Relaxed surfaces of VSc3O6 (Ia-3)

Miller indices refer to the conventional cell with roughly a = 9.7 Å. A slab's termination, or an adsorbate's site, needn't be the most stable one. Unless it was free, the lattice is the bulk crystal's, which may come from another functional.

A (111) slab (96 O, 48 Sc and 16 V atoms), relaxed in r2SCAN+rVV10:
160
Lattice="13.6755 0 0 -6.7998 11.9272 0 0 0 25.3133" pbc="T T F"
O -0.045 2.013 7.501
O -5.257 11.134 7.496
O 5.235 11.16 7.478
O 3.42 1.919 7.827
O 10.339 2.275 7.78
O 6.604 8.157 7.764
O 6.562 2.105 7.902
O 8.616 4.93 7.928
O 5.172 5.303 7.896
O -2.022 4.929 8.014
O 3.676 7.939 8.001
O -1.768 11.388 8.025
V -0.062 0.141 8.275
Sc 8.491 2.851 8.272
Sc 4.842 3.26 8.267
Sc 7.015 6.26 8.258
Sc 10.563 0.306 8.364
Sc 1.612 2.714 8.395
Sc 8.186 9.324 8.363
Sc 3.104 0.011 8.543
V 6.678 0.265 8.536
Sc -1.547 2.966 8.532
V 10.145 5.951 8.549
V 3.528 6.128 8.528
Sc 5.106 9.376 8.504
Sc -0.405 5.91 8.809
Sc 2.019 8.877 8.786
Sc -1.71 9.478 8.798
O 0.322 10.043 8.841
O 1.441 6.825 8.867
O -1.875 7.417 8.863
O 8.563 0.794 9.039
O 3.026 4.231 9.029
O 8.784 7.353 9.018
O 3.326 10.389 9.198
O 0.236 4.003 9.31
O -3.696 9.863 9.301
O 1.441 1.028 9.464
O 12.089 1.006 9.454
O 6.815 10.28 9.455
O 5.301 3.188 10.245
O 6.724 5.993 10.231
O 8.341 3.266 10.261
O 6.456 0.228 10.532
O 3.599 6.352 10.52
O 10.284 5.805 10.558
O 3.671 0.089 10.727
O 11.727 3.396 10.665
O 4.865 8.852 10.692
O -0.37 6.082 10.824
O 1.862 8.829 10.801
O -1.551 9.342 10.788
Sc 3.608 4.287 11.04
Sc 8.5 6.834 11.034
Sc 8.221 1.277 11.055
Sc 1.635 6.767 11.067
Sc -2.033 7.315 11.061
Sc 0.286 10.243 11.056
V -0.084 4.087 11.274
V 6.78 4.139 11.255
V -3.466 10.144 11.26
V 3.433 10.087 11.261
Sc 11.919 1.47 11.447
Sc 1.901 0.974 11.454
Sc 5.033 1.448 11.466
Sc 9.956 3.952 11.466
Sc 5.334 7.003 11.453
Sc 6.512 9.963 11.452
O 0.214 2.188 11.708
O 4.928 11.317 11.719
O -3.778 8.189 11.817
O -5.352 10.89 11.754
O 1.928 11.326 11.81
O 1.802 4.855 11.862
O 3.278 2.486 11.957
O 7.117 8.005 12.042
O 9.921 1.909 12.063
O 5.254 4.987 12.233
O 8.261 5.063 12.235
O 6.811 2.292 12.26
O -1.537 7.199 13.079
O 1.47 7.275 13.08
O -0.087 9.971 13.054
O -0.393 4.257 13.271
O -3.197 10.354 13.25
O 3.446 9.776 13.356
O 4.796 0.936 13.503
O 10.501 4.073 13.496
O 4.922 7.407 13.452
O 1.795 0.946 13.594
O 12.075 1.372 13.559
O 6.51 10.074 13.605
Sc -3.232 8.31 13.847
Sc 1.691 10.815 13.848
Sc 0.211 2.299 13.862
Sc 1.39 5.26 13.86
Sc -5.196 10.792 13.867
Sc 4.822 11.289 13.859
V 6.807 8.176 14.039
V 10.189 2.118 14.053
V 3.291 2.176 14.052
V -0.056 8.123 14.058
Sc 5.088 5.495 14.246
Sc 6.438 2.019 14.258
Sc 8.757 4.947 14.252
Sc -1.777 5.428 14.279
Sc 3.116 7.976 14.273
Sc -1.497 10.985 14.258
O 8.275 2.92 14.526
O 4.862 3.433 14.512
O 7.094 6.18 14.489
O 9.853 0.246 14.586
O 1.859 3.41 14.621
O -5.003 8.866 14.648
O 7.068 0.107 14.782
O 3.124 5.91 14.793
O -3.561 6.457 14.755
O -0.001 6.269 15.082
O -1.617 8.997 15.053
O 1.423 9.075 15.068
O 5.282 11.234 15.849
O -0.091 1.982 15.858
O -5.365 11.256 15.86
O 10.419 2.399 16.012
O 6.488 8.259 16.003
O 3.398 1.873 16.115
O -2.06 4.91 16.295
O 3.698 8.031 16.284
O -1.839 11.468 16.274
O 5.283 5.438 16.447
O 6.402 2.219 16.473
Sc 8.434 2.784 16.515
Sc 4.705 3.385 16.527
O 8.599 4.845 16.451
Sc 7.129 6.352 16.504
V 6.845 0.07 16.777
Sc 10.42 0.324 16.77
Sc 1.617 2.886 16.809
V 3.196 6.134 16.785
V -3.421 6.311 16.764
Sc 8.271 9.297 16.782
Sc 2.96 0.029 16.95
Sc -1.463 2.938 16.95
Sc 5.112 9.548 16.918
V -0.09 0.194 17.038
Sc 1.881 9.002 17.046
Sc -1.768 9.411 17.041
Sc -0.292 6.002 17.055
O 8.492 0.874 17.289
O 3.047 4.323 17.312
O 8.746 7.334 17.299
O 1.552 6.959 17.417
O -1.893 7.332 17.385
O 0.161 10.158 17.412
O 0.119 4.105 17.549
O -3.616 9.988 17.533
O 3.304 10.343 17.486
O 1.489 1.103 17.835
O 11.981 1.128 17.817
O 6.769 10.249 17.813

A (110) slab (48 O, 24 Sc and 8 V atoms), relaxed in r2SCAN+rVV10 with the first 34 atoms held:
80
Lattice="8.4043 0 0 -2.8101 7.9206 0 0 0 27.4801" pbc="T T F"
Sc 3.851 2.756 11.138
O 3.571 4.792 11.069
Sc -1.756 6.716 11.138
O 1.705 2.814 11.236
O 5.864 3.173 11.207
Sc 6.66 1.232 11.394
O -0.563 4.984 11.351
O -0.848 7.913 12.542
O 1.71 6.077 12.594
Sc 3.841 6.191 12.6
O -0.567 2.318 12.785
V 4.052 0.106 12.854
V 6.85 4.066 12.854
O 5.862 5.814 12.923
Sc 1.454 1.941 13.108
O 3.585 2.055 13.114
O 6.143 0.219 13.166
Sc -1.365 6.9 14.314
O 5.858 3.148 14.357
O -0.569 4.959 14.501
O 3.59 5.318 14.472
Sc 7.051 1.416 14.57
O 1.724 3.34 14.639
Sc 1.444 5.376 14.57
O 0.671 7.379 14.668
O 0.678 0.87 14.783
Sc 3.819 3.239 14.826
O 6.226 0.16 15.974
Sc 6.607 4.237 16.032
O 6.002 6.283 16.026
O 3.189 1.766 16.217
V 1.212 2.112 16.286
V 4.009 6.073 16.286
O -0.766 2.459 16.355
O 0.794 1.364 7.616
O 0.188 6.797 7.556
O 5.064 1.06 7.655
Sc 4.46 3.004 7.696
O 3.48 4.775 7.822
Sc 7.129 1.359 7.875
O 6.362 3.324 7.855
Sc 1.538 5.369 7.871
O 4.595 7.308 8.045
Sc -1.719 7.246 8.055
Sc 3.883 0.227 9.076
O 0.707 4.053 9.052
O 3.302 2.309 9.177
V 1.284 2.079 9.367
O 6.144 5.693 9.351
V 4.111 6.029 9.35
O 2.049 6.358 9.5
O 1.86 0.121 9.731
O 7.719 1.869 9.745
Sc -1.312 3.926 9.675
Sc 1.474 4.879 10.922
O 4.625 7.249 10.928
O 4.61 0.741 11.013
Sc 1.433 7.905 16.484
O 4.593 4.049 16.629
O 2.021 5.856 16.567
Sc 7.045 1.017 17.76
O -0.973 4.838 17.831
O 0.7 0.883 17.887
O 1.762 3.359 17.867
Sc -1.809 6.771 18.024
Sc 3.776 2.814 18.094
O 4.428 6.809 18.077
O 0.232 7.184 18.08
O 4.978 1.106 18.183
Sc 1.032 5.267 18.414
O 7.239 2.21 19.388
Sc 0.933 2.319 19.42
V 4.016 0.162 19.485
O 4.738 3.967 19.453
V 6.852 4.107 19.596
O 2.821 1.586 19.781
Sc 4.25 5.823 19.783
O 2.239 6.444 19.776
O 6.236 6.062 19.927
O 0.329 4.188 20.02

A (111) slab (144 O, 72 Sc and 24 V atoms), relaxed in r2SCAN+rVV10 with the first 80 atoms held:
240
Lattice="13.6755 0 0 -6.7998 11.9272 0 0 0 30.9158" pbc="T T F"
O -1.53 7.186 13.072
O 1.496 7.284 13.081
O -0.107 9.996 13.053
O -0.379 4.269 13.247
O -3.201 10.346 13.233
O 3.43 9.787 13.35
O 4.816 0.919 13.505
O 10.503 4.087 13.506
O 4.89 7.389 13.463
O 1.79 0.961 13.594
O 12.071 1.356 13.562
O 6.524 10.077 13.618
Sc 0.19 2.321 13.84
Sc 1.391 5.296 13.85
Sc -3.21 8.285 13.84
Sc -5.176 10.816 13.848
Sc 1.662 10.816 13.848
Sc 4.829 11.26 13.85
V 3.343 2.169 14.057
V 10.181 2.169 14.057
V -0.057 8.133 14.057
V 6.781 8.133 14.057
Sc 6.495 2.018 14.274
Sc 8.732 5.006 14.265
Sc -1.776 5.45 14.266
Sc 5.062 5.45 14.266
Sc 3.096 7.981 14.274
Sc -1.505 10.97 14.265
O 4.896 3.378 14.52
O 7.037 6.189 14.497
O 9.859 0.251 14.609
O 8.29 2.982 14.553
O 1.87 3.419 14.609
O -5.004 8.877 14.651
O -3.544 6.479 14.764
O 7.065 0.07 14.868
O 3.087 5.92 14.882
O -1.61 8.982 15.034
O 1.416 9.08 15.043
O -0.007 6.27 15.062
O -0.145 2.072 15.854
O 5.308 11.19 15.873
O -5.342 11.288 15.882
O 10.437 2.423 16.034
O 6.459 8.272 16.048
O 3.392 1.864 16.151
O -2.022 4.923 16.307
O 3.665 8.091 16.307
O -1.948 11.393 16.265
O 6.486 2.153 16.419
O 8.628 4.965 16.396
O 5.234 5.36 16.363
Sc 10.428 0.361 16.642
Sc 1.624 2.893 16.65
Sc 8.462 2.893 16.65
Sc 7.028 6.325 16.642
Sc 4.791 3.336 16.651
Sc 8.229 9.3 16.651
V -0.095 0.209 16.859
V 6.743 0.209 16.859
V -3.495 6.173 16.859
V 3.343 6.173 16.859
Sc 3.057 0.058 17.076
Sc -1.543 3.046 17.066
Sc -0.342 6.021 17.076
Sc 1.895 9.01 17.066
Sc -1.776 9.453 17.067
Sc 5.062 9.453 17.067
O -1.942 7.381 17.322
O 0.199 10.193 17.298
O 3.021 4.255 17.41
O 1.452 6.986 17.354
O 8.708 7.423 17.41
O 8.633 0.953 17.452
O 3.293 10.482 17.566
O 0.227 4.074 17.669
O -3.751 9.923 17.683
O 12.027 1.058 17.835
O 1.378 1.156 17.844
O 6.83 10.274 17.863
O -0.05 2.008 7.504
O -5.26 11.138 7.502
O 5.239 11.156 7.483
O 3.418 1.918 7.818
O 10.341 2.274 7.775
O 6.605 8.159 7.763
O 6.566 2.106 7.894
O 8.614 4.931 7.924
O 5.172 5.3 7.89
O -2.025 4.928 8.012
O 3.679 7.94 8.001
O -1.767 11.39 8.021
V -0.062 0.14 8.285
Sc 8.494 2.853 8.268
Sc 4.844 3.257 8.263
Sc 7.013 6.261 8.258
Sc 10.563 0.304 8.359
Sc 1.612 2.714 8.387
Sc 8.186 9.325 8.363
Sc 3.106 0.014 8.543
V 6.681 0.268 8.528
Sc -1.55 2.965 8.533
V 10.142 5.951 8.545
V 3.53 6.126 8.521
Sc 5.108 9.374 8.51
Sc -0.405 5.912 8.799
Sc 2.02 8.879 8.781
Sc -1.709 9.48 8.79
O 0.323 10.045 8.835
O 1.443 6.826 8.86
O -1.875 7.418 8.855
O 8.566 0.794 9.032
O 3.026 4.228 9.022
O 8.782 7.353 9.015
O 3.327 10.389 9.199
O 0.235 4.005 9.299
O -3.693 9.863 9.295
O 1.445 1.035 9.467
O 12.082 1.004 9.46
O 6.819 10.274 9.466
O 5.304 3.18 10.24
O 6.718 5.997 10.231
O 8.347 3.268 10.257
O 6.459 0.23 10.522
O 3.602 6.35 10.512
O 10.283 5.806 10.553
O 3.674 0.092 10.727
O 11.723 3.397 10.669
O 4.863 8.849 10.703
O -0.365 6.086 10.813
O 1.858 8.832 10.797
O -1.55 9.341 10.782
Sc 8.225 1.28 11.049
Sc 3.612 4.282 11.034
Sc 8.496 6.836 11.034
Sc -2.033 7.313 11.05
Sc 0.283 10.249 11.048
Sc 1.642 6.768 11.055
V -0.081 4.091 11.262
V 6.78 4.14 11.256
V -3.464 10.143 11.254
V 3.429 10.085 11.261
Sc 11.912 1.469 11.45
Sc 1.907 0.983 11.455
Sc 5.046 1.445 11.473
Sc 9.95 3.961 11.473
Sc 5.327 6.992 11.466
Sc 6.514 9.954 11.462
O 0.208 2.189 11.701
O 4.93 11.31 11.726
O -3.776 8.185 11.81
O -5.35 10.897 11.756
O 1.924 11.329 11.81
O 1.808 4.861 11.855
O 3.293 2.486 11.971
O 9.915 1.917 12.081
O 7.106 7.996 12.064
O 5.245 4.974 12.225
O 8.257 5.076 12.223
O 6.829 2.284 12.255
O 5.266 3.266 18.693
O 8.279 3.368 18.691
O 6.694 6.058 18.661
O 3.608 6.426 18.834
O 6.417 0.346 18.852
O 10.231 5.857 18.945
O 3.624 0.158 19.106
O -1.96 3.481 19.061
O 4.8 8.941 19.105
O -0.36 6.153 19.214
O 1.794 8.96 19.19
O -1.601 9.372 19.16
Sc 8.196 1.35 19.449
Sc 3.573 4.381 19.442
Sc 8.477 6.897 19.443
Sc 1.611 6.874 19.466
Sc -2.059 7.359 19.46
Sc 0.209 10.316 19.454
V 6.744 4.203 19.66
V -0.071 4.251 19.654
V -3.488 10.126 19.662
V 3.295 10.185 19.655
Sc 1.881 1.029 19.866
Sc 5.028 1.506 19.882
Sc 11.882 1.574 19.861
Sc 9.911 4.06 19.881
Sc 5.299 7.062 19.867
Sc 6.441 10.021 19.868
O 0.213 2.256 20.103
O -5.402 10.928 20.134
O 4.866 11.438 20.119
O 1.8 4.946 20.247
O -3.826 8.251 20.189
O 1.861 11.421 20.213
O 9.921 1.992 20.404
O 3.24 2.537 20.362
O 7.064 8.112 20.394
O 6.806 2.346 20.685
O 5.176 5.075 20.659
O 8.219 5.162 20.676
O -1.597 7.308 21.449
O -0.095 9.996 21.45
O 1.441 7.338 21.456
O -0.387 4.337 21.616
O -3.259 10.406 21.62
O 3.397 9.881 21.717
O 4.742 0.989 21.9
O 10.498 4.114 21.893
O 4.958 7.549 21.884
O 1.723 0.924 22.061
O 12.08 1.516 22.056
Sc 0.253 2.43 22.117
O 6.401 10.225 22.081
Sc -5.242 10.79 22.125
Sc 4.704 11.391 22.135
V 9.994 2.217 22.394
V 3.382 2.391 22.371
Sc 1.398 5.377 22.382
V 6.843 8.075 22.388
Sc -3.258 8.329 22.372
Sc 1.615 10.895 22.406
Sc -1.764 5.628 22.529
Sc 5.029 5.49 22.648
Sc 2.96 8.038 22.557
V -0.09 8.202 22.631
Sc -1.462 10.945 22.553
Sc 6.511 2.081 22.658
Sc 8.68 5.085 22.653
O 9.845 0.402 22.915
O 1.873 3.415 22.904
O 8.491 8.88 22.895
O 8.351 3.042 23.026
O 4.909 3.411 22.992
O 6.958 6.237 23.022
O 3.182 6.068 23.141
O -3.571 6.424 23.097
O 6.919 0.183 23.153
O -0.102 6.335 23.412
O -1.692 9.131 23.414
O 1.485 9.114 23.433
